Relaxed surfaces of PtAlGe (F-43m)

Miller indices refer to the conventional cell with roughly a = 6.0 Å. A slab's termination, or an adsorbate's site, needn't be the most stable one. Unless it was free, the lattice is the bulk crystal's, which may come from another functional.

A (111) slab (3 Al, 3 Ge and 3 Pt atoms), relaxed in RPBE with the first 3 atoms held:
9
Lattice="4.2582 0 0 -2.1291 3.6877 0 0 0 22.9121" pbc="T T F"
Al 0 0 10.587
Pt 0 2.458 11.456
Ge 2.129 1.229 12.325
Al 2.129 1.229 7.344
Pt 0 0 7.988
Ge 0 2.458 8.829
Al 0 2.458 14.096
Pt 2.129 1.229 14.921
Ge 0 0 15.732

A (111) slab with CO added as an adsorbate (9 Al, 1 C, 9 Ge, 1 O and 9 Pt atoms), relaxed in RPBE with the first 18 atoms held:
29
Lattice="0 7.3755 0 -6.3874 3.6877 0 0 0 22.9121" pbc="T T F"
Ge 0 0 5.93
Ge -2.129 3.688 5.93
Ge -4.258 7.375 5.93
Pt -2.129 1.229 6.741
Pt -4.258 4.917 6.741
Pt 0 4.917 6.741
Al -4.258 2.458 7.566
Al 0 2.458 7.566
Al -2.129 6.146 7.566
Ge -2.129 1.229 9.337
Ge -4.258 4.917 9.337
Ge 0 4.917 9.337
Pt -4.258 2.458 10.206
Pt 0 2.458 10.206
Pt -2.129 6.146 10.206
Al 0 0 11.075
Al -2.129 3.688 11.075
Al -4.258 7.375 11.075
Ge 0 2.365 12.805
Ge -4.339 2.505 12.805
Ge -2.048 6.193 12.805
Pt -2.129 3.688 13.652
Pt -4.258 7.376 13.652
Pt 0 0 14.166
Al -2.236 1.291 14.316
Al 0 4.793 14.316
Al -4.151 4.979 14.316
C 0 0 16.075
O 0 0 17.238

A (111) slab with CO added as an adsorbate (9 Al, 1 C, 9 Ge, 1 O and 9 Pt atoms), relaxed in RPBE with the first 18 atoms held:
29
Lattice="0 7.3755 0 -6.3874 3.6877 0 0 0 22.9121" pbc="T T F"
Ge 0 0 5.93
Ge -2.129 3.688 5.93
Ge -4.258 7.375 5.93
Pt -2.129 1.229 6.741
Pt -4.258 4.917 6.741
Pt 0 4.917 6.741
Al -4.258 2.458 7.566
Al 0 2.458 7.566
Al -2.129 6.146 7.566
Ge -2.129 1.229 9.337
Ge -4.258 4.917 9.337
Ge 0 4.917 9.337
Pt -4.258 2.458 10.206
Pt 0 2.458 10.206
Pt -2.129 6.146 10.206
Al 0 0 11.075
Al -2.129 3.688 11.075
Al -4.258 7.375 11.075
Ge -0.004 2.456 12.836
Ge -2.131 6.15 12.837
Ge -4.256 9.832 12.837
Pt -2.131 3.688 13.666
Pt -4.261 7.375 13.665
Pt -0.001 7.375 13.667
Al -2.129 1.229 14.329
Al -4.26 4.916 14.31
Al -0.002 4.917 14.31
C -2.178 8.591 16.357
O -2.212 8.581 17.51

A (111) slab (9 Al, 9 Ge and 9 Pt atoms), relaxed in RPBE with the first 18 atoms held:
27
Lattice="0 7.3755 0 -6.3874 3.6877 0 0 0 22.9121" pbc="T T F"
Ge 0 0 5.93
Ge -2.129 3.688 5.93
Ge -4.258 7.375 5.93
Pt -2.129 1.229 6.741
Pt -4.258 4.917 6.741
Pt 0 4.917 6.741
Al -4.258 2.458 7.566
Al 0 2.458 7.566
Al -2.129 6.146 7.566
Ge -2.129 1.229 9.337
Ge -4.258 4.917 9.337
Ge 0 4.917 9.337
Pt -4.258 2.458 10.206
Pt 0 2.458 10.206
Pt -2.129 6.146 10.206
Al 0 0 11.075
Al -2.129 3.688 11.075
Al -4.258 7.375 11.075
Ge -4.262 2.461 12.828
Ge 0 2.454 12.828
Ge -2.125 6.149 12.828
Pt 0 0 13.679
Pt -2.129 3.688 13.67
Pt -4.258 7.376 13.67
Al -2.129 1.229 14.317
Al -4.259 4.917 14.317
Al 0 4.918 14.317
